Relaxed structures: P63/mcm Zr5Al3C(0001) on I222 Ag2BaSnS4(100)

2 cells of Zr5Al3C(0001) on 2 of Ag2BaSnS4(100), with [11-20] along [001]; the film is strained by −0.5% and −2.5% in the plane and +2.1% along its normal. The learned potential PET-MAD placed the film on the substrate, for up to three pairs of terminations. DFT then relaxed up to 6 Å on each side of the interface, with the rest of the substrate held and the rest of the film rigid, and the same atoms of each slab alone.

The interface (28 Ag, 30 Al, 14 Ba, 10 C, 56 S, 14 Sn and 50 Zr atoms), relaxed in r2SCAN+rVV10:
202
Lattice="0 8.0893 0 -14.3004 0 0 0 0 50.4" pbc="T T F"
S -9.349 1.542 6.917
S -2.199 1.542 6.917
S -12.104 6.558 6.911
S -4.954 6.558 6.911
Sn -10.726 0.003 8.1
Sn -3.576 0.003 8.1
Ag -7.352 1.439 8.409
Ag -0.202 1.439 8.409
Ag -14.095 6.648 8.411
Ag -6.945 6.648 8.411
Ba -10.728 4.049 8.47
Ba -3.578 4.049 8.47
S -12.233 1.328 9.534
S -5.083 1.328 9.534
S -9.223 6.768 9.536
S -2.073 6.768 9.536
S -8.611 2.674 10.427
S -1.461 2.674 10.427
S -12.846 5.421 10.431
S -5.696 5.421 10.431
Ag -10.786 1.654 11.671
Ag -3.636 1.654 11.671
Sn -7.152 4.045 11.725
Sn -0.001 4.045 11.725
Ag -10.67 6.452 11.669
Ag -3.519 6.452 11.669
Ba -7.151 0.001 11.829
Ba -0.001 0.001 11.829
S -12.909 2.666 13.13
S -5.759 2.666 13.13
S -8.541 5.423 13.13
S -1.391 5.423 13.13
S -9.334 1.379 13.772
S -2.184 1.379 13.772
S -12.116 6.71 13.772
S -4.966 6.71 13.772
Sn -10.725 0 15.162
Sn -3.575 0 15.162
Ag -7.15 2.521 15.162
Ag 0 2.521 15.162
Ba -10.725 4.045 15.162
Ba -3.575 4.045 15.162
Ag -7.15 5.568 15.162
Ag 0 5.568 15.162
S -12.116 1.379 16.553
S -4.966 1.379 16.553
S -9.334 6.71 16.553
S -2.184 6.71 16.553
S -8.541 2.666 17.194
S -1.391 2.666 17.194
S -12.909 5.423 17.194
S -5.759 5.423 17.194
Ba -7.15 0 18.585
Ba 0 0 18.585
Ag -10.725 1.523 18.585
Ag -3.575 1.523 18.585
Sn -7.15 4.045 18.585
Sn 0 4.045 18.585
Ag -10.725 6.566 18.585
Ag -3.575 6.566 18.585
S -12.909 2.666 19.975
S -5.759 2.666 19.975
S -8.541 5.423 19.975
S -1.391 5.423 19.975
S -9.334 1.379 20.617
S -2.184 1.379 20.617
S -12.116 6.71 20.617
S -4.966 6.71 20.617
Sn -10.725 0 22.007
Sn -3.575 0 22.007
Ag -7.15 2.521 22.007
Ag 0 2.521 22.007
Ba -10.725 4.045 22.007
Ba -3.575 4.045 22.007
Ag -7.15 5.568 22.007
Ag 0 5.568 22.007
S -12.116 1.379 23.398
S -4.966 1.379 23.398
S -9.334 6.71 23.398
S -2.184 6.71 23.398
S -8.541 2.666 24.04
S -1.391 2.666 24.04
S -12.909 5.423 24.04
S -5.759 5.423 24.04
Ag -3.275 1.326 25.277
Ag -10.637 1.41 25.316
Ag -3.576 6.783 25.363
Sn -14.246 4.054 25.452
Sn -7.255 4.07 25.477
Ba -14.151 8.048 25.462
Ba -7.186 8.039 25.461
Ag -10.601 6.681 26.112
S -1.393 5.624 26.58
S -12.922 2.527 26.693
Ba -3.833 3.987 26.781
S -6.349 2.434 27.077
S -8.316 5.542 27.062
S -9.747 0.704 27.437
S -4.828 6.874 27.384
S -1.976 1.603 27.455
S -12.571 5.954 27.648
Ba -10.461 3.679 28.087
Ag -1.351 5.422 29.008
Ag -13.625 3.284 29.137
Ag -7.312 3.543 29.179
Sn -11.958 0.887 29.36
Sn -3.67 7.552 29.567
Ag -8.661 1.028 29.75
S -3.896 3.757 29.778
Zr -1.958 1.944 29.897
S -6.434 7.626 29.925
S -10.406 6.244 30.004
Zr -12.886 6.175 30.121
S -0.523 7.828 30.053
Zr -5.513 1.833 30.491
C -2.304 4.188 30.537
Zr -8.089 5.893 30.501
C -10.552 1.892 30.723
Al -0.46 4.086 31.451
Zr -1.832 6.621 31.996
Zr -10.587 8.08 32.048
Al -7.665 0.225 32.093
Zr -12.183 2.755 32.082
Zr -9.009 2.764 32.101
Al -6.399 4.152 32.124
Al -13.524 0.142 32.167
Al -10.616 5.176 32.211
Zr -5.191 6.8 32.241
Al -3.427 0.973 32.314
Zr -3.507 3.885 32.353
Zr -13.201 5.627 33.267
Zr -1.017 1.995 33.355
C -3.466 5.838 33.396
Zr -8.139 5.906 33.436
Zr -5.842 1.734 33.459
C -10.623 1.816 33.508
Al -10.668 6.566 34.721
Al -0.553 7.509 34.705
Al -7.722 3.413 34.829
Zr -12.211 0.875 34.908
Zr -9.024 0.863 34.9
Al -3.426 2.524 34.932
Zr -10.607 3.616 34.928
Zr -1.827 4.919 34.93
Zr -3.449 7.656 34.931
Al -13.469 3.4 34.972
Zr -5.077 4.904 34.969
Al -6.306 7.454 34.969
C -10.607 1.791 36.33
Zr -5.841 1.794 36.327
Zr -1.071 1.785 36.328
Zr -12.991 5.839 36.327
Zr -8.222 5.83 36.328
C -3.457 5.835 36.33
Al -13.479 0.175 37.761
Al -7.715 0.158 37.764
Al -3.464 1.02 37.761
Zr -12.206 2.709 37.764
Zr -9.008 2.701 37.763
Zr -3.446 4.016 37.762
Al -6.329 4.22 37.761
Al -0.565 4.202 37.764
Al -10.614 5.065 37.761
Zr -1.858 6.746 37.763
Zr -5.056 6.753 37.764
Zr -10.597 8.061 37.762
C -10.604 1.787 39.203
Zr -5.837 1.794 39.221
Zr -1.075 1.787 39.219
Zr -12.987 5.838 39.221
Zr -8.225 5.831 39.219
C -3.454 5.832 39.203
Zr -12.209 0.873 40.589
Zr -9 0.875 40.591
Zr -10.603 3.616 40.584
Zr -5.059 4.918 40.589
Zr -1.85 4.92 40.591
Zr -3.453 7.661 40.584
Al -13.531 3.439 40.739
Al -7.683 3.439 40.737
Al -6.381 7.483 40.739
Al -0.533 7.484 40.737
Al -3.454 2.517 40.76
Al -10.604 6.562 40.76
C -10.605 1.804 42.107
C -3.455 5.848 42.107
Zr -5.852 1.798 42.26
Zr -1.058 1.789 42.264
Zr -13.002 5.843 42.26
Zr -8.208 5.834 42.264
Zr -12.244 2.739 43.297
Zr -8.966 2.741 43.301
Zr -3.454 3.994 43.307
Zr -5.094 6.783 43.297
Zr -1.816 6.785 43.301
Zr -10.605 8.039 43.307
Al -3.457 1.001 43.427
Al -10.607 5.046 43.427
Al -13.457 0.186 43.501
Al -7.753 0.185 43.485
Al -6.307 4.231 43.501
Al -0.602 4.229 43.485

The strained slab of P63/mcm Zr5Al3C(0001) alone (30 Al, 10 C and 50 Zr atoms), relaxed in r2SCAN+rVV10:
90
Lattice="0 8.0893 0 -14.3004 0 0 0 0 26.88" pbc="T T F"
Zr -0.969 2.579 6.942
Zr -13.686 5.337 6.916
Zr -5.883 1.72 7.113
Zr -7.989 5.906 7.094
C -1.462 4.706 7.329
Al -10.658 5.044 7.967
Al -13.552 0.13 8.077
Al -3.328 0.99 8.089
C -10.581 1.875 8.267
Al -6.225 4.241 8.472
Zr -12.445 2.808 8.59
Zr -3.321 3.949 8.621
Zr -1.774 6.646 8.617
Zr -10.555 7.917 8.621
Al -7.638 0.152 8.676
Zr -8.762 2.811 8.688
Zr -5.123 6.85 8.668
Al -0.52 4.183 9.114
Zr -12.834 6.019 9.744
Zr -1.123 1.584 9.773
C -10.615 1.828 9.785
Zr -5.624 1.806 9.825
Zr -8.424 5.78 9.803
C -3.452 5.828 9.825
Zr -12.219 0.887 11.331
Al -13.509 3.443 11.319
Al -7.682 3.423 11.349
Al -0.546 7.423 11.343
Al -6.382 7.461 11.259
Zr -3.452 7.665 11.344
Zr -8.994 0.882 11.383
Al -3.392 2.58 11.412
Zr -10.594 3.63 11.366
Zr -5.053 4.918 11.357
Zr -1.852 4.926 11.478
Al -10.619 6.645 11.451
C -10.605 1.797 12.766
Zr -5.839 1.801 12.763
Zr -1.069 1.792 12.764
Zr -12.989 5.846 12.763
Zr -8.22 5.837 12.764
C -3.455 5.842 12.766
Al -13.477 0.182 14.197
Al -7.713 0.164 14.2
Al -3.462 1.027 14.197
Zr -12.204 2.716 14.2
Zr -9.006 2.708 14.199
Zr -3.445 4.023 14.198
Al -6.327 4.227 14.197
Al -0.563 4.209 14.2
Al -10.612 5.071 14.197
Zr -5.054 6.76 14.2
Zr -1.856 6.753 14.199
Zr -10.595 8.067 14.198
C -10.602 1.794 15.639
C -3.452 5.838 15.639
Zr -5.835 1.8 15.657
Zr -1.073 1.793 15.655
Zr -12.985 5.845 15.657
Zr -8.223 5.838 15.655
Zr -12.207 0.88 17.024
Zr -8.998 0.882 17.027
Zr -10.601 3.623 17.02
Zr -5.057 4.925 17.024
Zr -1.848 4.927 17.027
Zr -3.451 7.667 17.02
Al -3.452 2.524 17.196
Al -13.529 3.445 17.174
Al -7.681 3.446 17.173
Al -10.602 6.568 17.196
Al -6.379 7.49 17.174
Al -0.531 7.49 17.173
C -10.603 1.81 18.543
C -3.453 5.855 18.543
Zr -5.85 1.804 18.696
Zr -1.056 1.796 18.7
Zr -13 5.849 18.696
Zr -8.206 5.84 18.7
Zr -12.242 2.745 19.733
Zr -8.964 2.747 19.737
Zr -3.453 4.001 19.743
Zr -5.092 6.79 19.733
Zr -1.814 6.792 19.737
Zr -10.603 8.045 19.743
Al -13.455 0.193 19.937
Al -7.751 0.191 19.921
Al -3.455 1.008 19.863
Al -6.305 4.238 19.937
Al -0.601 4.236 19.921
Al -10.605 5.053 19.863

The interface (28 Ag, 30 Al, 14 Ba, 10 C, 56 S, 14 Sn and 50 Zr atoms), relaxed in r2SCAN+rVV10:
202
Lattice="0 8.0893 0 -14.3004 0 0 0 0 51.2" pbc="T T F"
S -9.349 1.542 6.882
S -2.199 1.542 6.882
S -12.104 6.558 6.876
S -4.954 6.558 6.876
Sn -10.726 0.003 8.065
Sn -3.576 0.003 8.065
Ag -7.352 1.439 8.374
Ag -0.202 1.439 8.374
Ba -10.728 4.049 8.435
Ba -3.578 4.049 8.435
Ag -14.095 6.648 8.375
Ag -6.945 6.648 8.375
S -12.233 1.328 9.498
S -5.083 1.328 9.498
S -9.223 6.768 9.501
S -2.073 6.768 9.501
S -8.611 2.674 10.392
S -1.461 2.674 10.392
S -12.846 5.421 10.395
S -5.696 5.421 10.395
Ag -10.786 1.654 11.636
Ag -3.636 1.654 11.636
Ag -10.67 6.452 11.634
Ag -3.519 6.452 11.634
Sn -7.152 4.045 11.689
Sn -0.001 4.045 11.689
Ba -7.151 0.001 11.793
Ba -0.001 0.001 11.793
S -12.909 2.666 13.095
S -5.759 2.666 13.095
S -8.541 5.423 13.095
S -1.391 5.423 13.095
S -9.334 1.379 13.736
S -2.184 1.379 13.736
S -12.116 6.71 13.736
S -4.966 6.71 13.736
Sn -10.725 0 15.127
Sn -3.575 0 15.127
Ag -7.15 2.521 15.127
Ag 0 2.521 15.127
Ba -10.725 4.045 15.127
Ba -3.575 4.045 15.127
Ag -7.15 5.568 15.127
Ag 0 5.568 15.127
S -12.116 1.379 16.517
S -4.966 1.379 16.517
S -9.334 6.71 16.517
S -2.184 6.71 16.517
S -8.541 2.666 17.159
S -1.391 2.666 17.159
S -12.909 5.423 17.159
S -5.759 5.423 17.159
Ba -7.15 0 18.549
Ba 0 0 18.549
Ag -10.725 1.523 18.549
Ag -3.575 1.523 18.549
Sn -7.15 4.045 18.549
Sn 0 4.045 18.549
Ag -10.725 6.566 18.549
Ag -3.575 6.566 18.549
S -12.909 2.666 19.94
S -5.759 2.666 19.94
S -8.541 5.423 19.94
S -1.391 5.423 19.94
S -9.334 1.379 20.582
S -2.184 1.379 20.582
S -12.116 6.71 20.582
S -4.966 6.71 20.582
Sn -10.725 0 21.972
Sn -3.575 0 21.972
Ag -7.15 2.521 21.972
Ag 0 2.521 21.972
Ba -10.725 4.045 21.972
Ba -3.575 4.045 21.972
Ag -7.15 5.568 21.972
Ag 0 5.568 21.972
S -12.116 1.379 23.362
S -4.966 1.379 23.362
S -9.334 6.71 23.362
S -2.184 6.71 23.362
S -8.541 2.666 24.004
S -1.391 2.666 24.004
S -12.909 5.423 24.004
S -5.759 5.423 24.004
Ba -7.173 8.085 25.226
Sn -14.291 4.043 25.402
Sn -7.157 4.052 25.427
Ba -14.272 8.083 25.382
Ag -10.734 1.527 25.463
Ag -3.539 1.521 25.498
Ag -10.744 6.659 25.451
Ag -3.286 6.714 25.475
S -13.017 2.502 26.679
S -5.917 2.457 26.733
S -1.166 5.545 26.812
S -8.374 5.57 26.867
S -4.942 6.974 27.172
S -9.186 1.337 27.473
S -12.064 6.903 27.614
Ba -3.712 4.193 27.776
S -2.402 1.382 27.89
Ba -10.821 4.056 28.005
Ag -6.84 6.539 29.004
Sn -10.459 0.009 29.072
Sn -4.305 0.317 29.07
Ag -7.134 1.325 29.427
S -12.358 2.007 29.931
S -2.553 6.034 29.867
Ag -13.19 6.493 30.12
Ag -1.614 2.361 30.163
S -5.392 3.403 30.39
S -9.313 5.433 30.378
Al -6.755 5.181 31.202
Al -0.969 5.031 31.262
Al -14.014 0.954 31.516
Al -8.297 0.878 31.747
Zr -5.604 7.704 31.717
Zr -11.148 0.733 31.838
Zr -3.85 4.872 31.786
Al -11.17 5.892 31.815
Zr -2.316 7.692 31.76
Al -3.882 1.963 31.857
Zr -12.753 3.546 31.871
Zr -9.475 3.471 31.904
Zr -6.453 2.764 32.737
Zr -1.441 2.783 32.931
Zr -8.637 6.444 32.861
Zr -13.632 6.643 32.92
C -3.94 6.759 32.926
C -11.151 2.569 33.057
Al -6.896 0.251 34.269
Al -3.992 3.407 34.309
Al -1.101 0.249 34.418
Zr -5.596 5.771 34.425
Al -11.088 7.366 34.383
Zr -3.992 0.448 34.507
Zr -12.763 1.664 34.516
Zr -9.501 1.671 34.546
Al -8.229 4.205 34.539
Zr -11.098 4.447 34.509
Zr -2.334 5.773 34.47
Al -13.966 4.259 34.563
Zr -6.316 2.581 35.841
Zr -8.715 6.714 35.84
C -3.978 6.677 35.838
C -11.123 2.613 35.882
Zr -1.647 2.629 35.866
Zr -13.494 6.727 35.868
Zr -11.109 0.816 37.311
Al -13.991 1.02 37.31
Al -8.227 1.002 37.313
Al -3.977 1.864 37.31
Zr -9.52 3.545 37.312
Zr -12.719 3.553 37.313
Zr -3.959 4.86 37.311
Al -1.077 5.046 37.313
Al -6.841 5.064 37.31
Al -11.127 5.909 37.31
Zr -5.569 7.598 37.313
Zr -2.37 7.59 37.312
C -11.119 2.631 38.745
Zr -6.352 2.64 38.744
Zr -1.585 2.627 38.745
Zr -13.502 6.685 38.744
Zr -8.735 6.671 38.745
C -3.969 6.676 38.745
Al -6.853 0.212 40.132
Zr -12.738 1.705 40.148
Al -3.968 3.396 40.146
Al -14.003 4.257 40.132
Zr -5.588 5.75 40.148
Al -11.118 7.44 40.146
Al -1.081 0.214 40.153
Zr -3.966 0.425 40.152
Zr -9.496 1.706 40.151
Al -8.231 4.258 40.153
Zr -11.116 4.47 40.152
Zr -2.346 5.751 40.151
C -11.119 2.638 41.622
Zr -6.354 2.626 41.588
Zr -1.581 2.645 41.59
Zr -13.504 6.671 41.588
Zr -8.731 6.69 41.59
C -3.969 6.683 41.622
Zr -11.12 0.713 42.875
Al -14.028 0.994 42.925
Al -3.967 1.88 42.903
Zr -12.82 3.599 42.874
Zr -9.418 3.599 42.879
Zr -3.97 4.757 42.875
Al -6.878 5.039 42.925
Al -11.117 5.924 42.903
Zr -5.67 7.644 42.874
Zr -2.268 7.643 42.879
Al -8.214 0.998 42.957
Al -1.064 5.043 42.957
C -11.122 2.655 43.688
C -3.971 6.7 43.688
Zr -6.332 2.637 44.347
Zr -1.598 2.619 44.348
Zr -13.482 6.682 44.347
Zr -8.748 6.664 44.348

The strained slab of P63/mcm Zr5Al3C(0001) alone (30 Al, 10 C and 50 Zr atoms), relaxed in r2SCAN+rVV10:
90
Lattice="0 8.0893 0 -14.3004 0 0 0 0 25.92" pbc="T T F"
Al -13.978 0.996 6.525
Al -8.279 0.996 6.538
Al -6.827 5.043 6.519
Al -1.13 5.043 6.53
Zr -11.129 0.775 6.789
Al -3.978 1.884 6.761
Zr -12.777 3.569 6.821
Zr -9.482 3.568 6.818
Zr -3.979 4.821 6.788
Al -11.129 5.927 6.758
Zr -5.626 7.614 6.82
Zr -2.333 7.614 6.817
Zr -6.442 2.625 7.867
Zr -1.511 2.62 7.867
Zr -13.592 6.664 7.867
Zr -8.662 6.659 7.867
C -11.128 2.622 7.953
C -3.978 6.668 7.953
Al -3.978 3.358 9.32
Al -11.128 7.401 9.32
Al -6.869 0.202 9.421
Al -1.089 0.201 9.416
Al -14.018 4.246 9.424
Al -8.24 4.245 9.42
Zr -3.979 0.409 9.514
Zr -12.752 1.686 9.49
Zr -9.504 1.686 9.49
Zr -11.129 4.453 9.514
Zr -5.602 5.731 9.489
Zr -2.353 5.731 9.489
C -11.128 2.605 10.854
Zr -6.341 2.616 10.851
Zr -1.619 2.609 10.851
C -3.978 6.65 10.853
Zr -13.492 6.662 10.851
Zr -8.769 6.655 10.851
Zr -11.119 0.791 12.312
Al -14.001 0.995 12.311
Al -8.237 0.977 12.314
Al -3.986 1.84 12.311
Zr -12.729 3.529 12.314
Zr -9.53 3.521 12.313
Zr -3.969 4.836 12.312
Al -6.851 5.04 12.311
Al -1.087 5.022 12.314
Al -11.137 5.884 12.311
Zr -5.578 7.573 12.314
Zr -2.38 7.566 12.313
C -11.129 2.607 13.746
Zr -6.362 2.616 13.745
Zr -1.595 2.602 13.746
Zr -8.745 6.647 13.746
Zr -13.512 6.66 13.745
C -3.979 6.651 13.746
Al -6.863 0.188 15.133
Zr -12.747 1.681 15.149
Al -3.978 3.371 15.147
Al -14.013 4.233 15.133
Zr -5.597 5.725 15.149
Al -11.128 7.416 15.147
Al -1.091 0.189 15.154
Zr -3.976 0.401 15.153
Zr -9.506 1.682 15.152
Al -8.241 4.234 15.154
Zr -11.126 4.446 15.153
Zr -2.356 5.726 15.152
C -11.129 2.614 16.623
Zr -6.364 2.602 16.589
Zr -1.591 2.621 16.591
Zr -13.514 6.647 16.589
Zr -8.741 6.665 16.591
C -3.979 6.658 16.623
Zr -11.13 0.688 17.876
Al -14.038 0.97 17.927
Al -3.977 1.855 17.904
Zr -12.83 3.575 17.875
Zr -9.428 3.574 17.88
Zr -3.98 4.733 17.876
Al -6.888 5.014 17.927
Al -11.127 5.9 17.904
Zr -5.68 7.619 17.875
Zr -2.278 7.619 17.88
Al -8.224 0.974 17.959
Al -1.074 5.019 17.959
C -11.132 2.631 18.689
C -3.981 6.675 18.689
Zr -6.342 2.613 19.348
Zr -1.608 2.595 19.349
Zr -8.758 6.64 19.349
Zr -13.492 6.657 19.348
